Relaxed surfaces of CsSc16Te36Hf6 (P2/m)

Miller indices refer to the conventional cell with roughly a = 7.1 Å, b = 12.2 Å, c = 22.9 Å, beta = 90.2°. A slab's termination, or an adsorbate's site, needn't be the most stable one. Unless it was free, the lattice is the bulk crystal's, which may come from another functional.

A (001) slab (2 Cs, 12 Hf, 32 Sc and 72 Te atoms), relaxed in r2SCAN+rVV10:
118
Lattice="12.2253 0 0 0 14.1483 0 0 0 39.0767" pbc="T T F"
Cs 0 14.107 8.279
Te 0 4.615 11.033
Te 6.113 8.087 11.032
Te 2.065 1.049 11.105
Te 6.113 1.018 11.053
Te 10.161 1.049 11.105
Te 4.081 4.597 11.072
Te 8.145 4.597 11.072
Te 2.035 8.103 11.069
Te 10.19 8.103 11.069
Te 0 11.661 11.063
Te 4.075 11.674 11.068
Te 8.151 11.674 11.068
Sc 4.122 2.232 12.749
Sc 8.104 2.232 12.749
Sc 0 2.274 12.741
Hf 2.034 5.784 12.677
Hf 6.113 5.811 12.685
Hf 10.192 5.784 12.677
Sc 0 9.282 12.732
Sc 4.096 9.276 12.716
Sc 8.129 9.276 12.716
Hf 2.047 12.835 12.717
Hf 10.178 12.835 12.717
Hf 6.113 12.873 12.697
Te 2.051 3.448 14.467
Te 6.113 3.449 14.496
Te 10.174 3.448 14.467
Te 0 6.928 14.47
Te 4.068 6.913 14.474
Te 8.157 6.913 14.474
Te 2.047 10.507 14.466
Te 6.113 10.503 14.465
Te 10.178 10.507 14.466
Te 0 14.012 14.461
Te 4.069 13.989 14.481
Te 8.156 13.989 14.481
Sc 6.113 1.072 16.184
Sc 0 4.567 16.178
Sc 6.113 8.147 16.17
Sc 0 11.647 16.177
Te 0 2.207 17.808
Te 4.065 2.229 17.834
Te 8.16 2.229 17.834
Te 2.044 5.766 17.834
Te 6.113 5.76 17.806
Te 10.181 5.766 17.834
Te 0 9.284 17.807
Te 4.067 9.304 17.831
Te 8.158 9.304 17.831
Te 2.044 12.84 17.834
Te 6.113 12.831 17.805
Te 10.182 12.84 17.834
Sc 2.01 3.404 19.538
Sc 6.113 3.404 19.538
Sc 10.216 3.404 19.538
Sc 0 6.942 19.537
Sc 4.102 6.942 19.537
Sc 8.123 6.942 19.537
Sc 2.012 10.479 19.538
Sc 6.113 10.479 19.538
Sc 10.214 10.479 19.538
Sc 0 14.015 19.54
Sc 4.102 14.015 19.54
Sc 8.123 14.015 19.54
Te 2.044 1.043 21.243
Te 10.181 1.043 21.243
Te 4.065 4.58 21.243
Te 8.16 4.58 21.243
Te 2.044 8.117 21.243
Te 10.182 8.117 21.243
Te 4.067 11.653 21.245
Te 8.158 11.653 21.245
Te 6.113 1.049 21.27
Te 0 4.602 21.268
Te 6.113 8.126 21.271
Te 0 11.673 21.27
Sc 0 2.242 22.898
Sc 6.113 5.737 22.892
Sc 0 9.31 22.9
Sc 6.113 12.81 22.907
Te 2.051 3.361 24.61
Te 6.113 3.36 24.58
Te 10.174 3.361 24.61
Te 0 6.945 24.616
Te 4.069 6.968 24.596
Te 8.156 6.968 24.596
Te 2.047 10.45 24.611
Te 6.113 10.454 24.611
Te 10.178 10.45 24.611
Te 0 14.03 24.607
Te 4.068 14.045 24.603
Te 8.157 14.045 24.603
Sc 0 4.535 26.336
Sc 4.122 4.577 26.328
Sc 8.104 4.577 26.328
Sc 0 11.676 26.345
Hf 2.034 1.025 26.4
Hf 6.113 0.997 26.391
Hf 10.192 1.025 26.4
Hf 2.047 8.122 26.36
Hf 6.113 8.084 26.38
Hf 10.178 8.122 26.36
Sc 4.096 11.681 26.361
Sc 8.129 11.681 26.361
Te 0 2.194 28.044
Te 4.081 2.212 28.005
Te 8.145 2.212 28.005
Te 2.065 5.76 27.971
Te 6.113 5.791 28.024
Te 10.161 5.76 27.971
Te 0 9.296 28.014
Te 4.075 9.283 28.009
Te 8.151 9.283 28.009
Te 2.035 12.854 28.008
Te 6.113 12.87 28.045
Te 10.19 12.854 28.008
Cs 0 6.85 30.798

A (12-2) slab (3 Cs, 18 Hf, 48 Sc and 108 Te atoms), relaxed in r2SCAN+rVV10 with the first 64 atoms held:
177
Lattice="18.6985 0 0 7.8927 24.5422 0 0 0 29.0861" pbc="T T F"
Te 21.82 9.916 12.142
Hf 24.361 17.923 12.279
Te 7.88 19.858 12.341
Sc 6.673 0.88 12.541
Te 12.339 23.547 12.467
Te 8.9 2.755 12.615
Te 13.358 6.444 12.741
Hf 15.576 8.379 12.804
Te 17.78 10.194 12.892
Te 18.116 16.386 12.941
Sc 20.329 18.236 12.958
Te 22.598 20.138 13.009
Sc 24.795 22.031 13.114
Te 8.34 23.847 13.193
Sc 2.682 1.181 13.273
Te 4.891 3.068 13.305
Te 9.299 6.74 13.475
Sc 11.559 8.617 13.529
Te 13.801 10.443 13.627
Te 14.141 16.695 13.618
Hf 16.388 18.475 13.697
Te 18.556 20.451 13.77
Sc 17.336 1.459 13.948
Te 23.008 24.12 13.924
Te 19.568 3.336 14.027
Sc 3.082 5.164 14.134
Te 5.347 7.024 14.164
Hf 7.542 8.958 14.211
Te 9.779 10.765 14.308
Te 10.132 17.045 14.34
Sc 12.372 18.849 14.449
Te 14.6 20.736 14.437
Te 19.012 24.429 14.608
Sc 13.346 1.76 14.68
Cs 7.943 14.031 14.68
Te 15.572 3.632 14.752
Te 19.984 7.325 14.923
Sc 3.513 9.212 14.911
Te 5.754 11.017 15.02
Te 6.107 17.296 15.052
Hf 8.344 19.103 15.149
Te 10.538 21.038 15.196
Sc 12.804 22.897 15.226
Te 7.123 0.184 15.333
Sc 9.355 2.061 15.412
Te 11.576 3.942 15.436
Te 16.029 7.61 15.59
Hf 18.196 9.587 15.663
Te 20.444 11.367 15.742
Te 20.783 17.618 15.733
Sc 23.025 19.445 15.831
Te 25.285 21.321 15.885
Te 3.102 0.451 16.055
Sc 5.311 2.338 16.087
Te 7.546 4.214 16.167
Sc 9.789 6.031 16.246
Te 11.986 7.924 16.351
Sc 14.256 9.825 16.402
Te 16.468 11.676 16.419
Te 16.804 17.867 16.468
Hf 19.009 19.683 16.556
Te 21.226 21.618 16.619
Te 17.792 0.764 16.745
Sc 1.32 2.639 16.819
Te 18.827 5.175 7.904
Te 23.565 15.455 7.912
Te 17.725 21.864 8.107
Te 14.208 0.541 8.174
Te 4.317 8.093 8.475
Te 9.347 18.534 8.586
Te 13.462 22.178 8.551
Sc 19.771 23.816 8.587
Te 19.559 15.308 8.946
Sc 6.875 17.094 8.855
Te 9.527 22.842 8.912
Te 10.019 1.312 8.981
Hf 20.594 6.919 8.959
Te 14.659 5.017 9.106
Sc 11.12 20.653 9.098
Sc 15.827 23.752 9.155
Te 15.374 15.836 9.301
Sc 16.961 6.741 9.418
Te 10.6 5.395 9.484
Te 18.912 8.963 9.457
Hf 21.781 16.771 9.561
Te 6.256 1.551 9.659
Te 23.75 18.978 9.669
Sc 11.857 24.283 9.782
Sc 8.444 3.539 10.004
Te 15.062 8.899 9.982
Hf 12.901 6.991 10.127
Te 19.954 19.011 10.121
Sc 17.771 17.053 10.211
Cs 13.736 12.535 10.417
Te 24.485 22.668 10.357
Sc 0.026 0 10.532
Te 2.217 1.854 10.474
Te 6.664 5.616 10.479
Te 11.149 9.193 10.624
Te 11.551 15.633 10.644
Sc 8.927 7.337 10.775
Sc 14.744 0.239 10.923
Te 15.899 19.299 10.941
Sc 18.141 21.108 10.854
Hf 13.716 17.265 10.961
Te 16.946 2.184 11.085
Hf 4.861 7.804 11.24
Te 20.342 22.946 11.183
Te 7.465 15.912 11.318
Te 2.636 5.815 11.361
Te 7.126 9.535 11.394
Sc 9.779 17.685 11.436
Te 12.021 19.581 11.533
Sc 10.664 0.592 11.838
Te 12.9 2.419 11.87
Sc 15.134 4.195 11.901
Te 16.333 23.209 11.858
Te 17.338 6.139 12.165
Sc 19.591 8.123 12.195
Te 22.177 16.042 12.226
Te 3.548 4.537 16.904
Te 7.946 8.165 16.98
Hf 10.19 10.05 17.093
Te 12.373 11.964 17.168
Te 12.708 18.2 17.215
Sc 14.977 19.938 17.164
Te 17.245 21.931 17.211
Sc 19.462 23.847 17.48
Te 13.796 1.123 17.558
Sc 16.042 2.965 17.728
Te 18.285 4.852 17.688
Te 3.827 8.453 17.839
Sc 6.064 10.364 17.928
Te 8.4 12.097 18.043
Te 8.751 18.532 17.972
Te 13.244 22.256 18.006
Sc 12.015 3.362 18.131
Hf 10.979 20.304 18.142
Sc 16.309 6.963 18.24
Te 9.836 1.387 18.298
Hf 20.812 10.763 18.399
Te 18.623 8.722 18.458
Sc 6.946 20.726 18.581
Te 14.31 5.022 18.658
Te 4.29 12.388 18.746
Te 23.426 18.862 18.742
Sc 8.006 3.52 18.816
Te 5.848 1.648 18.893
Cs 20.832 15.513 18.915
Te 9.178 22.456 18.905
Te 10.204 5.33 19.041
Sc 16.791 10.997 19.146
Hf 21.693 21.066 19.235
Te 14.636 9.007 19.26
Sc 18.195 0.045 19.387
Te 19.52 19.166 19.386
Sc 4.117 3.757 19.547
Te 1.96 1.756 19.605
Te 10.799 9.03 19.715
Hf 12.767 11.236 19.825
Te 15.651 19.097 19.9
Te 23.96 22.68 19.87
Sc 17.608 21.309 19.951
Te 19.175 12.229 20.051
Sc 19.044 3.901 20.215
Sc 4.712 7.406 20.279
Te 19.913 23.025 20.273
Te 6.391 5.279 20.377
Hf 13.974 21.144 20.406
Te 16.777 2.267 20.54
Sc 8.974 10.925 20.508
Te 14.986 12.69 20.468
Te 6.49 9.503 20.786
Te 2.411 5.747 20.912
Te 11.551 19.992 20.906
Te 10.977 12.565 21.456
Te 15.748 22.872 21.48

A (102) slab (2 Cs, 12 Hf, 32 Sc and 72 Te atoms), relaxed in r2SCAN+rVV10 with the first 30 atoms held:
118
Lattice="12.2253 0 0 0 26.6754 0 0 0 28.5136" pbc="T T F"
Te 2.06 6.555 13.623
Te 6.113 6.632 13.644
Te 10.165 6.555 13.623
Sc 0 4.528 13.761
Sc 4.122 4.55 13.772
Sc 8.104 4.55 13.772
Te 2.055 2.432 13.89
Te 6.113 2.418 13.894
Te 10.17 2.432 13.89
Sc 0 0.384 13.952
Te 2.045 25.026 14.104
Te 10.18 25.026 14.104
Te 6.113 25.055 14.113
Cs 0 9.621 14.209
Sc 0 22.959 14.209
Sc 4.102 22.959 14.209
Sc 8.123 22.959 14.209
Te 2.045 20.891 14.314
Te 6.113 20.862 14.305
Te 10.18 20.891 14.314
Te 2.055 16.809 14.528
Te 6.113 16.823 14.524
Te 10.17 16.809 14.528
Sc 0 18.858 14.466
Sc 4.122 14.692 14.646
Sc 8.104 14.692 14.646
Sc 0 14.714 14.657
Te 6.113 12.609 14.774
Te 2.06 12.687 14.795
Te 10.165 12.687 14.795
Te 2.001 20.359 8.075
Te 10.225 20.359 8.075
Te 2.075 24.369 8.176
Te 10.151 24.369 8.176
Cs 0 13.196 8.356
Sc 0 26.037 8.419
Te 6.113 20.508 8.523
Sc 0 22.32 8.598
Te 2.073 16.416 8.751
Te 10.152 16.416 8.751
Te 6.113 16.488 8.77
Sc 0 18.458 8.771
Sc 4.078 18.542 8.891
Sc 8.147 18.542 8.891
Te 4.045 7.973 9.947
Te 8.18 7.973 9.947
Te 0 8.212 10.294
Te 4.121 0.151 10.73
Te 8.104 0.151 10.73
Te 0 4.28 10.715
Te 4.113 4.217 10.768
Te 8.112 4.217 10.768
Hf 1.994 6.335 10.902
Hf 10.231 6.335 10.902
Hf 6.113 6.36 10.914
Te 0 0.233 11.001
Sc 6.113 2.072 11.157
Sc 2.119 24.804 11.159
Sc 10.107 24.804 11.159
Te 4.106 22.772 11.256
Te 8.12 22.772 11.256
Sc 6.113 24.892 11.341
Sc 6.113 20.741 11.384
Te 0 22.733 11.351
Hf 2.057 16.502 11.631
Hf 6.113 16.532 11.621
Hf 10.169 16.502 11.631
Te 0 18.612 11.571
Te 4.091 14.496 11.744
Te 8.134 14.496 11.744
Te 4.043 18.644 11.706
Te 8.183 18.644 11.706
Te 0 14.477 11.782
Te 4.052 0.594 16.692
Te 8.174 0.594 16.692
Te 4.093 4.714 16.657
Te 8.132 4.714 16.657
Te 0 4.75 16.669
Te 0 0.588 16.791
Hf 2.029 2.735 16.825
Hf 10.196 2.735 16.825
Hf 6.113 2.687 16.882
Sc 6.113 25.165 17.048
Te 0 23.219 17.118
Te 4.02 23.21 17.079
Te 8.205 23.21 17.079
Te 4.072 19.081 17.24
Te 8.153 19.081 17.24
Sc 6.113 21.229 17.167
Te 0 18.979 17.286
Sc 1.948 21.058 17.271
Sc 10.277 21.058 17.271
Hf 1.965 12.891 17.518
Hf 6.113 12.897 17.51
Hf 10.26 12.891 17.518
Te 4.066 15.019 17.623
Te 8.159 15.019 17.623
Sc 6.113 17.055 17.564
Te 0 14.976 17.672
Te 0 11.012 18.11
Te 4.049 11.29 18.457
Te 8.176 11.29 18.457
Sc 4.011 0.632 19.521
Sc 8.214 0.632 19.521
Sc 0 0.626 19.619
Te 2.025 2.725 19.645
Te 10.2 2.725 19.645
Te 6.113 2.683 19.669
Sc 0 23.333 19.896
Te 6.113 25.413 19.876
Sc 4.243 19.597 19.972
Sc 7.982 19.597 19.972
Te 6.113 21.606 20.084
Te 1.982 21.194 20.182
Te 10.244 21.194 20.182
Te 1.993 25.383 20.269
Te 10.232 25.383 20.269
Te 6.113 17.477 20.458

A (11-1) slab (2 Cs, 12 Hf, 32 Sc and 72 Te atoms), relaxed in r2SCAN+rVV10 with the first 46 atoms held:
118
Lattice="14.1245 0 0 -3.6094 23.5382 0 0 0 28.7156" pbc="T T F"
Te 8.208 9.75 12.112
Te 1.156 9.805 12.127
Hf -2.423 17.489 12.236
Sc 4.586 17.512 12.202
Sc -0.031 1.078 12.377
Sc 7.031 1.078 12.377
Sc 5.833 8.178 12.533
Hf -1.18 8.216 12.556
Te 2.26 15.88 12.696
Te 9.333 15.912 12.668
Te 1.089 22.949 12.852
Te 8.143 22.956 12.864
Te 10.59 6.507 13
Te 3.496 6.507 13.056
Te 10.54 19.731 13.711
Te 3.433 19.742 13.752
Te 5.879 3.27 13.915
Te 12.94 3.268 13.913
Te 4.682 10.345 14.094
Te 11.775 10.297 14.102
Hf 1.116 17.989 14.167
Sc 8.155 18.082 14.183
Sc 3.519 1.623 14.358
Sc 10.581 1.623 14.358
Sc 9.399 8.701 14.532
Hf 2.313 8.794 14.549
Te -1.253 16.438 14.622
Te 5.779 16.487 14.614
Te -2.45 23.513 14.801
Te 4.613 23.516 14.803
Te -0.004 7.041 14.963
Te 7.014 7.053 15.005
Te -0.067 20.276 15.659
Te 6.964 20.276 15.715
Te 2.34 3.834 15.863
Te 9.41 3.828 15.851
Te 1.169 10.903 16.02
Te 8.22 10.871 16.048
Sc -2.404 18.606 16.183
Hf 4.609 18.567 16.16
Sc 0.008 2.167 16.339
Sc 7.07 2.167 16.339
Sc -1.157 9.272 16.514
Hf 5.852 9.295 16.479
Te 2.273 16.979 16.589
Te 9.346 17.034 16.604
Te 8.139 8.221 8.019
Te 1.086 8.26 8.007
Te 8.023 21.854 8.812
Te 0.848 21.971 8.817
Sc 10.18 23.425 8.809
Te 3.772 5.461 8.904
Te 10.688 5.439 9.027
Sc 13.001 7.089 8.98
Hf 5.902 7.172 9.163
Te 3.292 18.61 9.722
Te 10.331 18.575 9.705
Te 12.86 2.194 9.84
Te 5.914 2.226 9.94
Te 11.73 9.289 10.143
Te 4.668 9.372 10.143
Te 5.963 15.764 10.194
Te -1.263 15.68 10.427
Sc 3.77 0.506 10.481
Sc 2.34 7.627 10.451
Hf 9.406 7.639 10.496
Sc 10.527 0.39 10.556
Sc 1.059 17.19 10.57
Hf 8.07 17.306 10.68
Te 4.58 22.516 10.729
Te -2.419 22.422 10.818
Sc 2.229 20.932 10.983
Te 0.06 5.903 11.221
Te 7.168 5.887 11.237
Cs 10.639 12.668 11.291
Sc 9.341 20.788 11.297
Sc 4.671 4.275 11.441
Sc 11.728 4.38 11.472
Te 2.317 2.675 11.855
Te 9.429 2.699 11.878
Te -0.182 19.319 11.884
Te 6.837 19.429 11.874
Te 4.679 0.538 16.845
Te 11.777 0.573 16.847
Te 10.695 7.364 16.815
Te 3.636 7.463 16.86
Sc -1.195 22.369 17.216
Sc 5.777 22.549 17.297
Cs 6.915 14.119 17.427
Sc 1.176 6.056 17.456
Te 3.373 20.869 17.493
Te 10.384 20.911 17.473
Sc 8.232 5.833 17.658
Te 12.927 4.353 17.895
Te 5.899 4.276 17.975
Hf 9.468 9.451 18.038
Sc 2.391 9.633 18.141
Sc 10.343 2.753 18.235
Sc 3.566 2.854 18.156
Hf 8.123 19.155 18.218
Te 4.692 11.133 18.284
Sc 1.12 19.156 18.277
Te 11.595 10.994 18.514
Te -1.222 17.409 18.551
Te 5.816 17.504 18.594
Te 8.178 1.049 18.803
Te 1.25 1.039 18.855
Te 0.16 8.187 18.997
Te 7.203 8.206 19.016
Hf -2.473 19.594 19.536
Sc 4.56 19.73 19.744
Te 6.886 21.346 19.678
Te -0.349 21.329 19.81
Sc 0.337 3.352 19.894
Te 9.596 4.823 19.862
Te 2.491 4.931 19.905
Te 2.345 18.549 20.724
Te 9.431 18.552 20.689

A (12-2) slab (3 Cs, 18 Hf, 48 Sc and 108 Te atoms), relaxed in r2SCAN+rVV10 with the first 65 atoms held:
177
Lattice="18.6985 0 0 7.8927 24.5422 0 0 0 29.0529" pbc="T T F"
Te 9.779 10.765 12.167
Sc 12.372 18.849 12.308
Te 14.6 20.736 12.296
Sc 13.346 1.76 12.539
Cs 7.943 14.031 12.539
Te 19.012 24.429 12.467
Te 15.572 3.632 12.611
Te 19.984 7.325 12.782
Sc 3.513 9.212 12.77
Te 5.754 11.017 12.879
Te 6.107 17.296 12.911
Hf 8.344 19.103 13.008
Te 10.538 21.038 13.055
Sc 12.804 22.897 13.085
Te 7.123 0.184 13.192
Sc 9.355 2.061 13.271
Te 11.576 3.942 13.295
Te 16.029 7.61 13.449
Hf 18.196 9.587 13.523
Te 20.444 11.367 13.601
Te 20.783 17.618 13.593
Sc 23.025 19.445 13.69
Te 25.285 21.321 13.744
Te 3.102 0.451 13.914
Sc 5.311 2.338 13.946
Te 7.546 4.214 14.026
Sc 9.789 6.031 14.105
Te 11.986 7.924 14.21
Sc 14.256 9.825 14.261
Te 16.468 11.676 14.278
Te 16.804 17.867 14.327
Hf 19.009 19.683 14.416
Te 21.226 21.618 14.478
Te 17.792 0.764 14.604
Sc 1.32 2.639 14.678
Te 3.547 4.514 14.752
Te 8.006 8.203 14.878
Hf 10.223 10.139 14.94
Te 12.428 11.954 15.028
Te 12.764 18.146 15.077
Sc 14.976 19.996 15.095
Te 17.245 21.898 15.145
Te 13.793 1.065 15.329
Sc 19.443 23.79 15.25
Sc 16.028 2.941 15.41
Te 18.237 4.828 15.442
Te 3.947 8.5 15.612
Sc 6.206 10.376 15.665
Te 8.449 12.203 15.763
Te 8.788 18.454 15.754
Hf 11.035 20.234 15.833
Te 13.203 22.211 15.906
Te 9.763 1.337 16.061
Sc 11.984 3.218 16.084
Te 14.216 5.095 16.164
Sc 16.427 6.924 16.271
Te 18.693 8.783 16.301
Hf 20.888 10.718 16.348
Te 4.426 12.525 16.444
Te 23.477 18.804 16.476
Sc 7.02 20.609 16.586
Te 9.247 22.496 16.573
Te 5.767 1.647 16.745
Sc 7.993 3.519 16.816
Cs 21.289 15.79 16.816
Te 11.839 16.36 7.807
Te 6.515 6.1 7.896
Te 24.418 22.74 8.103
Te 2.197 1.424 8.171
Te 10.97 9.029 8.442
Sc 18.579 0.135 8.581
Te 16.042 19.358 8.61
Te 20.125 23.024 8.604
Sc 8.594 7.699 8.807
Te 16.18 23.752 8.891
Te 16.719 2.17 8.977
Te 7.577 16.122 8.964
Hf 13.596 18.05 9.004
Sc 14.621 0.076 9.153
Te 2.664 5.843 9.16
Cs 11.623 12.731 9.151
Sc 17.767 21.586 9.189
Te 17.162 6.366 9.358
Hf 4.87 7.603 9.525
Te 6.875 9.762 9.477
Sc 9.838 17.707 9.474
Te 12.942 2.416 9.64
Te 22.231 16.369 9.555
Te 11.763 19.922 9.605
Sc 10.639 0.631 9.789
Te 21.756 9.782 9.92
Sc 15.161 4.386 9.978
Sc 19.599 7.896 10.088
Hf 5.749 17.81 10.216
Te 7.91 19.837 10.167
Te 13.381 6.47 10.42
Te 12.461 23.559 10.353
Sc 6.682 0.91 10.542
Te 8.89 2.741 10.471
Te 18.2 16.477 10.644
Te 17.763 10.076 10.713
Hf 15.583 8.204 10.836
Te 22.649 20.091 10.776
Sc 2.72 1.128 10.929
Sc 20.475 18.096 10.872
Sc 24.804 21.985 10.875
Te 4.903 3.074 11.11
Sc 11.552 8.58 11.183
Te 8.328 23.813 11.178
Te 9.254 6.709 11.349
Te 13.837 10.37 11.329
Te 14.189 16.762 11.348
Hf 16.564 18.464 11.486
Te 18.694 20.437 11.574
Sc 17.336 1.455 11.843
Te 19.556 3.291 11.867
Sc 3.05 5.097 11.936
Te 22.997 24.072 11.859
Hf 7.551 8.98 12.136
Te 5.37 6.963 12.186
Te 10.151 17.002 12.195
Te 10.224 5.414 16.898
Te 14.578 9.019 17.003
Sc 16.831 10.879 17.006
Te 19.065 12.757 17.162
Te 19.407 19.068 17.182
Hf 21.64 20.811 17.23
Te 23.862 22.859 17.179
Sc 18.308 0.151 17.441
Te 1.789 2.01 17.55
Sc 4.023 3.859 17.721
Te 6.269 5.746 17.671
Te 10.512 9.341 17.769
Hf 12.639 11.33 17.884
Te 15.026 12.985 17.968
Te 15.404 19.452 18.015
Te 19.985 23.118 17.987
Sc 18.688 4.234 18.125
Sc 4.28 7.832 18.244
Sc 17.666 21.25 18.221
Te 16.529 2.252 18.261
Sc 8.729 11.666 18.485
Hf 13.677 21.593 18.516
Te 6.519 9.637 18.61
Te 11.463 19.736 18.624
Te 2.277 5.908 18.674
Te 10.991 13.302 18.719
Sc 14.695 4.366 18.803
Te 12.524 2.513 18.882
Te 15.815 23.373 18.92
Te 16.874 6.196 19.038
Hf 4.769 11.963 19.141
Te 21.308 9.93 19.187
Sc 9.647 21.91 19.268
Sc 6.114 0.922 19.411
Te 7.471 20.041 19.444
Sc 10.794 4.621 19.539
Te 8.621 2.647 19.613
Te 17.438 9.849 19.725
Te 6.999 13.378 19.829
Hf 24.35 22.211 19.838
Sc 19.335 12.086 19.901
Te 22.324 20.085 19.883
Te 12.058 23.436 19.998
Sc 7.021 4.802 20.204
Sc 11.43 8.234 20.171
Te 7.875 23.964 20.201
Hf 15.622 11.738 20.334
Te 13.092 6.115 20.405
Te 4.743 3.184 20.539
Te 21.659 13.576 20.457
Sc 20.624 22.179 20.556
Te 13.156 10.423 20.733
Te 9.11 6.661 20.849
Te 18.251 20.915 20.93
Te 17.354 13.445 21.481
Te 22.744 23.749 21.465

A (102) slab (2 Cs, 12 Hf, 32 Sc and 72 Te atoms), relaxed in r2SCAN+rVV10 with the first 59 atoms held:
118
Lattice="12.2253 0 0 0 26.6754 0 0 0 26.5618" pbc="T T F"
Te 2.06 2.838 11.18
Te 10.165 2.838 11.18
Te 6.113 2.915 11.202
Sc 0 0.811 11.319
Sc 4.122 0.833 11.33
Sc 8.104 0.833 11.33
Te 2.055 25.391 11.448
Te 10.17 25.391 11.448
Sc 0 23.343 11.51
Te 6.113 25.377 11.452
Te 2.045 21.31 11.662
Te 6.113 21.338 11.671
Te 10.18 21.31 11.662
Cs 0 5.904 11.767
Sc 0 19.242 11.767
Sc 4.102 19.242 11.767
Sc 8.123 19.242 11.767
Te 6.113 17.145 11.862
Te 2.045 17.174 11.871
Te 10.18 17.174 11.871
Sc 0 15.141 12.024
Te 2.055 13.093 12.085
Te 6.113 13.106 12.082
Te 10.17 13.093 12.085
Sc 0 10.997 12.214
Sc 4.122 10.975 12.204
Sc 8.104 10.975 12.204
Te 6.113 8.893 12.332
Te 2.06 8.97 12.353
Te 10.165 8.97 12.353
Te 0 1.013 14.209
Te 4.076 1.011 14.232
Te 8.149 1.011 14.232
Te 0 23.564 14.416
Te 4.075 23.564 14.407
Te 8.15 23.564 14.407
Hf 2.05 25.675 14.358
Hf 6.113 25.675 14.413
Hf 10.175 25.675 14.358
Sc 6.113 21.462 14.559
Te 0 19.485 14.666
Te 4.065 19.451 14.674
Te 8.16 19.451 14.674
Sc 2.01 17.383 14.776
Sc 6.113 17.383 14.776
Sc 10.215 17.383 14.776
Te 0 15.281 14.886
Te 4.065 15.315 14.879
Te 8.16 15.315 14.879
Sc 6.113 13.304 14.993
Hf 6.113 9.091 15.139
Te 0 11.203 15.136
Te 4.075 11.203 15.146
Te 8.15 11.203 15.146
Hf 2.05 9.091 15.194
Hf 10.175 9.091 15.194
Te 0 7.078 15.343
Te 4.076 7.08 15.32
Te 8.149 7.08 15.32
Te 4.045 4.144 7.467
Te 8.181 4.144 7.467
Te 0 4.421 7.841
Te 4.112 22.991 8.15
Te 8.113 22.991 8.15
Te 0 0.486 8.318
Te 4.118 0.414 8.362
Te 8.107 0.414 8.362
Hf 1.975 2.558 8.455
Hf 6.113 2.571 8.466
Hf 10.25 2.558 8.455
Te 4.135 14.842 8.583
Te 8.091 14.842 8.583
Te 0 23.159 8.625
Sc 6.113 24.931 8.695
Te 4.088 19.001 8.784
Te 8.137 19.001 8.784
Te 0 19.109 8.794
Sc 1.979 21.145 8.879
Sc 6.113 21.107 8.863
Sc 10.246 21.145 8.879
Te 0 14.961 9.012
Sc 6.113 16.969 9.115
Te 0 10.987 9.156
Te 4.058 10.957 9.186
Te 8.167 10.957 9.186
Hf 6.113 12.93 9.371
Hf 2.035 12.985 9.375
Hf 10.191 12.985 9.375
Sc 4.068 23.644 17.204
Sc 8.158 23.644 17.204
Sc 0 23.664 17.23
Te 2.04 25.741 17.222
Te 6.113 25.715 17.249
Te 10.185 25.741 17.222
Sc 0 19.74 17.438
Te 6.113 21.666 17.435
Sc 0 15.489 17.709
Sc 4.114 15.462 17.672
Sc 8.112 15.462 17.672
Te 6.113 17.494 17.73
Te 2.013 17.609 17.732
Te 10.212 17.609 17.732
Cs 0 2.75 17.852
Sc 0 11.591 17.913
Te 6.113 13.447 17.862
Te 1.996 21.739 17.879
Te 10.229 21.739 17.879
Te 6.113 9.453 17.999
Te 2.039 9.559 18.065
Te 10.186 9.559 18.065
Sc 4.186 7.279 18.172
Sc 8.04 7.279 18.172
Sc 0 7.363 18.223
Te 2 13.616 18.406
Te 10.226 13.616 18.406
Te 6.113 5.425 18.726
Te 2.05 5.724 19.069
Te 10.175 5.724 19.069
